Relaxed structures from a DFT study of rutile TiO2 with 2 Al for Ti and 1 O vacancy in 16 formula units; lowest arrangement found, (100) film at +1% biaxial strain

They can include metastable forms, forms that only their symmetry keeps from distorting, and reference structures, such as a clean host or a free molecule. Many lattices were held, and may come from another functional. Learned potentials proposed many of the starting structures, and made any amorphous part.

A crystal, started in the rutile structure (2 Al, 31 O and 14 Ti atoms), relaxed in PBEsol while clamped as a (100) film:
47
Lattice="4.5733 4.67 5.9242 4.574 4.6706 -5.9249 -4.483 4.5813 -5.9247" pbc="T T T"
O 0.949 8.366 -10.373
O -1.246 7.86 -8.762
O 1.015 8.433 -7.374
Ti 2.327 6.927 -7.337
O 1.394 6.054 -5.951
O -1.385 7.714 -5.955
O 3.205 12.405 -5.958
Ti -0.029 4.649 -5.854
O 3.245 7.811 -5.948
Ti -0.161 8.986 -5.948
Ti 4.624 9.236 -5.854
O 0.931 3.696 -4.482
O -0.893 5.505 -4.477
O 1.016 8.431 -4.53
O 5.501 8.381 -4.481
O 3.662 10.181 -4.487
O 3.666 5.521 -4.448
Ti 2.328 6.931 -4.377
O -1.245 7.861 -3.149
O -1.355 3.172 -2.986
O 1.4 6.049 -2.984
O 5.989 6.159 -3.016
O 3.221 7.841 -2.99
O 5.976 10.716 -2.991
Ti 0.021 4.603 -2.887
Ti 4.714 4.83 -2.928
Ti 4.589 9.279 -2.892
Ti 7.084 7.234 -1.725
Al 2.232 2.29 -1.468
O 0.921 3.715 -1.506
O -0.921 5.507 -1.515
O 0.951 8.368 -1.534
O 5.503 8.356 -1.518
O 3.687 10.168 -1.509
O 3.745 5.592 -1.441
Ti 2.291 6.964 -1.41
Ti 0.086 0.092 -0.023
O 1.347 1.417 -0.03
O 1.403 6.046 -0.027
O 3.192 7.87 -0.023
Al 2.23 2.291 1.412
O 3.743 5.592 1.387
Ti 2.296 6.967 1.545
Ti 7.08 7.232 1.663
Ti 4.713 4.829 2.881
O 5.991 6.161 2.953
O 3.668 5.522 4.39

A crystal, started in the rutile structure (2 Al, 31 O and 14 Ti atoms), relaxed in r2SCAN+rVV10 while clamped as a (100) film:
47
Lattice="4.5591 4.6543 5.9397 4.5591 4.6543 -5.9411 -4.4714 4.5736 -5.9397" pbc="T T T"
O 0.944 8.342 -10.394
O -1.246 7.839 -8.774
Ti 2.316 6.905 -7.403
O 1.017 8.417 -7.385
O 1.387 6.044 -5.958
O -1.382 7.697 -5.963
O 3.239 7.78 -5.959
Ti -0.159 8.969 -5.959
O 3.199 12.377 -5.965
Ti -0.044 4.64 -5.896
Ti 4.609 9.196 -5.896
O 0.924 3.683 -4.481
O -0.892 5.494 -4.48
O 3.65 5.501 -4.452
O 1.018 8.416 -4.536
O 5.485 8.357 -4.484
O 3.643 10.147 -4.488
Ti 2.314 6.903 -4.435
O -1.244 7.84 -3.153
O -1.352 3.162 -2.986
O 1.396 6.033 -2.984
O 5.97 6.14 -3.032
O 3.207 7.816 -2.991
O 5.955 10.687 -2.993
Ti 0.014 4.583 -2.921
Ti 4.701 4.812 -2.933
Ti 4.566 9.244 -2.926
Ti 7.061 7.208 -1.722
Al 2.227 2.286 -1.462
O 0.922 3.706 -1.5
O -0.92 5.492 -1.507
Ti 2.282 6.942 -1.459
O 0.944 8.343 -1.529
O 5.483 8.331 -1.513
O 3.672 10.143 -1.504
O 3.738 5.581 -1.437
Ti 0.084 0.092 -0.019
O 1.345 1.417 -0.023
O 1.402 6.03 -0.018
O 3.175 7.852 -0.018
Al 2.226 2.286 1.419
O 3.737 5.581 1.396
Ti 2.281 6.941 1.502
Ti 7.058 7.208 1.673
Ti 4.701 4.811 2.893
O 5.972 6.141 2.985
O 3.651 5.501 4.409

A crystal, started in the rutile structure (2 Al, 31 O and 14 Ti atoms), relaxed in LDA while clamped as a (100) film:
47
Lattice="4.522 4.621 5.8828 4.522 4.621 -5.8831 -4.4375 4.542 -5.8827" pbc="T T T"
O 0.936 8.284 -10.286
O -1.229 7.791 -8.678
Ti 2.295 6.86 -7.349
O 1.01 8.354 -7.312
Ti -0.036 4.606 -5.862
O 1.373 5.999 -5.899
O -1.369 7.642 -5.899
O 3.209 7.727 -5.898
Ti -0.154 8.908 -5.899
Ti 4.571 9.14 -5.862
O 3.176 12.29 -5.901
O 1.01 8.354 -4.488
O 0.92 3.66 -4.434
O -0.886 5.448 -4.429
O 3.617 5.459 -4.404
Ti 2.295 6.861 -4.41
O 5.436 8.301 -4.434
O 3.612 10.077 -4.437
O -1.228 7.792 -3.122
O -1.339 3.138 -2.955
O 1.381 5.991 -2.953
O 5.92 6.099 -2.98
O 3.184 7.759 -2.959
O 5.903 10.611 -2.96
Ti 0.013 4.559 -2.917
Ti 4.654 4.772 -2.903
Ti 4.533 9.182 -2.922
Ti 7.003 7.158 -1.701
O 0.911 3.682 -1.482
O -0.914 5.455 -1.486
Ti 2.266 6.892 -1.464
O 0.937 8.285 -1.514
O 5.442 8.277 -1.488
O 3.638 10.066 -1.486
Al 2.206 2.267 -1.444
O 3.7 5.538 -1.418
Ti 0.073 0.079 -0.016
O 1.325 1.401 -0.017
O 1.382 5.99 -0.016
O 3.152 7.79 -0.015
Al 2.206 2.267 1.412
O 3.7 5.539 1.384
Ti 2.267 6.892 1.47
Ti 7.002 7.157 1.666
Ti 4.654 4.772 2.871
O 5.921 6.1 2.946
O 3.617 5.459 4.369
